Relaxed structures: bilayer 1T-TaS2

The layers stand free in vacuum.

One layer alone (2 S and 1 Ta atoms), relaxed in r2SCAN+rVV10:
3
Lattice="3.3671 0 0 -1.6835 2.916 0 0 0 25.92" pbc="T T F"
S 1.684 0.972 14.428
Ta 0 0 15.947
S 0 1.944 17.465
